Relaxed point defects in MgHf2N3 (Pnma)

Each is one defect in a periodic cell, named by the atoms that it adds and removes. Nearby atoms may have rearranged, and its site needn't be the most stable one. Unless it was free, the lattice is the bulk crystal's, which may come from another functional.

One Mg vacancy (Hf32Mg15N48), relaxed in r2SCAN:
95
Lattice="-6.3359 -8.9432 0 0 -17.8864 0 12.6718 8.9432 9.4883" pbc="T T T"
Hf -2.348 -21.244 0.794
N -2.364 -19.008 0.783
Hf -2.282 -16.769 0.765
N -2.364 -14.529 0.783
N 0.838 -14.414 0.825
Hf -2.348 -12.293 0.794
Mg 0.768 -12.268 0.779
N -2.376 -10.069 0.793
N 0.831 -10.052 0.817
Hf -2.408 -7.825 0.797
Mg 0.762 -7.825 0.772
N -2.376 -5.582 0.793
N 0.831 -5.599 0.817
Mg 0.768 -3.383 0.779
N 0.838 -1.237 0.825
Hf -0.741 -18.953 2.296
Hf -0.741 -14.584 2.296
Hf -0.789 -10.046 2.34
Hf -0.789 -5.605 2.34
N -0.83 -16.769 2.417
Hf 2.366 -14.576 2.388
N -0.775 -12.283 2.375
N 2.409 -12.278 2.383
Hf 2.402 -10.048 2.415
N -0.761 -7.825 2.372
N 2.397 -7.825 2.376
Hf 2.402 -5.603 2.415
N -0.775 -3.368 2.375
N 2.409 -3.372 2.383
Hf 2.366 -1.075 2.388
N 2.467 1.118 2.44
N 0.793 -19.014 3.948
Hf 0.809 -16.769 3.891
N 0.793 -14.523 3.948
N 4.004 -14.527 3.936
Hf 0.82 -12.299 3.947
N 3.996 -10.064 3.927
N 3.996 -5.586 3.927
Hf 0.82 -3.351 3.947
N 4.004 -1.123 3.936
Mg 3.938 -12.296 3.962
N 0.801 -10.065 3.952
Hf 0.816 -7.825 3.983
Mg 3.931 -7.825 3.965
N 0.801 -5.585 3.952
Mg 3.938 -3.355 3.962
Mg 3.937 1.118 3.982
Mg 2.402 -19.005 5.505
Mg 2.402 -14.532 5.505
Hf 5.514 -14.544 5.533
N 5.544 -12.29 5.54
Mg 2.404 -10.058 5.531
Hf 5.523 -10.055 5.498
N 5.54 -7.825 5.537
Mg 2.404 -5.592 5.531
Hf 5.523 -5.596 5.498
N 5.544 -3.36 5.54
Hf 5.514 -1.107 5.533
N 5.547 1.118 5.534
N 2.323 -16.769 5.563
N 2.335 -12.292 5.567
N 2.328 -7.825 5.571
N 2.335 -3.359 5.567
N 3.928 -19.021 7.105
Hf 3.935 -16.769 7.057
N 3.928 -14.516 7.105
N 7.095 -14.53 7.138
Hf 3.946 -12.295 7.087
N 3.939 -10.06 7.105
N 7.109 -10.066 7.116
Hf 3.953 -7.825 7.075
Hf 7.117 -7.825 7.135
N 3.939 -5.591 7.105
N 7.109 -5.585 7.116
Hf 3.946 -3.356 7.087
N 7.095 -1.12 7.138
Hf 7.116 -12.297 7.156
Hf 7.116 -3.354 7.156
Hf 7.096 1.118 7.226
N 5.429 -16.769 8.594
N 8.764 1.118 8.639
Mg 5.591 -14.553 8.74
N 5.502 -12.284 8.665
N 8.721 -12.295 8.688
Mg 5.56 -10.049 8.708
Hf 8.694 -10.039 8.702
N 5.506 -7.825 8.658
N 8.701 -7.825 8.692
Mg 5.56 -5.602 8.708
Hf 8.694 -5.612 8.702
N 5.502 -3.367 8.665
N 8.721 -3.356 8.688
Mg 5.591 -1.097 8.74
Hf 8.641 -1.083 8.761
Hf 8.641 3.319 8.761

One N vacancy (Hf32Mg16N47), relaxed in r2SCAN:
95
Lattice="-6.3359 -8.9432 0 0 -17.8864 0 12.6718 8.9432 9.4883" pbc="T T T"
Hf -2.352 -21.235 0.788
N -2.377 -19.002 0.785
Hf -2.305 -16.769 0.843
Mg 0.775 -16.769 0.762
N -2.377 -14.535 0.785
N 0.826 -14.532 0.819
Hf -2.352 -12.302 0.788
Mg 0.758 -12.305 0.771
N -2.366 -10.053 0.786
N 0.83 -10.062 0.817
Hf -2.362 -7.825 0.787
Mg 0.749 -7.825 0.775
N -2.366 -5.598 0.786
N 0.83 -5.589 0.817
Mg 0.758 -3.346 0.771
N 0.826 -1.119 0.819
Hf -0.784 -19.011 2.335
Hf -0.784 -14.526 2.335
Hf -0.787 -10.067 2.34
Hf -0.787 -5.584 2.34
N -0.77 -16.769 2.363
Hf 2.381 -14.535 2.404
N -0.769 -12.289 2.373
N 2.393 -12.298 2.374
Hf 2.389 -10.055 2.404
N -0.772 -7.825 2.369
N 2.399 -7.825 2.37
Hf 2.389 -5.595 2.404
N -0.769 -3.362 2.373
N 2.393 -3.352 2.374
Hf 2.381 -1.115 2.404
N 2.396 1.118 2.369
N 3.994 -14.535 3.921
N 3.991 -10.06 3.917
N 3.991 -5.59 3.917
N 3.994 -1.115 3.921
N 0.802 -19.011 3.963
Hf 0.811 -16.769 3.951
N 0.802 -14.526 3.963
Hf 0.815 -12.299 3.955
Mg 3.93 -12.294 3.977
N 0.791 -10.062 3.955
Hf 0.815 -7.825 3.961
Mg 3.934 -7.825 3.99
N 0.791 -5.589 3.955
Hf 0.815 -3.352 3.955
Mg 3.93 -3.357 3.977
Mg 3.929 1.118 3.98
Mg 2.403 -18.998 5.524
Mg 2.403 -14.539 5.524
Hf 5.516 -14.528 5.543
N 5.536 -12.3 5.519
Mg 2.408 -10.062 5.51
Hf 5.538 -10.063 5.547
N 5.542 -7.825 5.529
Mg 2.408 -5.589 5.51
Hf 5.538 -5.588 5.547
N 5.536 -3.351 5.519
Hf 5.516 -1.123 5.543
N 5.524 1.118 5.547
N 2.344 -16.769 5.558
N 2.343 -12.292 5.557
N 2.343 -7.825 5.559
N 2.343 -3.358 5.557
N 3.945 -19.015 7.111
Hf 3.939 -16.769 7.09
N 3.945 -14.522 7.111
N 7.108 -14.546 7.117
Hf 3.954 -12.298 7.078
Hf 7.112 -12.292 7.145
N 3.942 -10.055 7.112
N 7.109 -10.065 7.123
Hf 3.947 -7.825 7.083
Hf 7.09 -7.825 7.122
N 3.942 -5.596 7.112
N 7.109 -5.586 7.123
Hf 3.954 -3.352 7.078
Hf 7.112 -3.359 7.145
N 7.108 -1.105 7.117
Hf 7.113 1.118 7.152
N 5.506 -16.769 8.675
Mg 5.562 -14.538 8.718
N 5.514 -12.297 8.67
N 8.704 -12.301 8.701
Mg 5.579 -10.059 8.718
Hf 8.689 -10.136 8.702
N 5.522 -7.825 8.672
Mg 5.579 -5.592 8.718
Hf 8.689 -5.514 8.702
N 5.514 -3.353 8.67
N 8.704 -3.349 8.701
Mg 5.562 -1.113 8.718
Hf 8.694 -1.135 8.693
N 8.705 1.118 8.701
Hf 8.694 3.37 8.693
